Relaxed crystal structures

Fe2CoNi (Fm-3m), relaxed in PBE:
{"group": "Fm-3m", "cell": {"a": 5.698}, "sites": [["Fe", "8c", 0.25, 0.25, 0.25], ["Co", "4a", 0, 0, 0], ["Ni", "4b", 0.5, 0.5, 0.5]]}
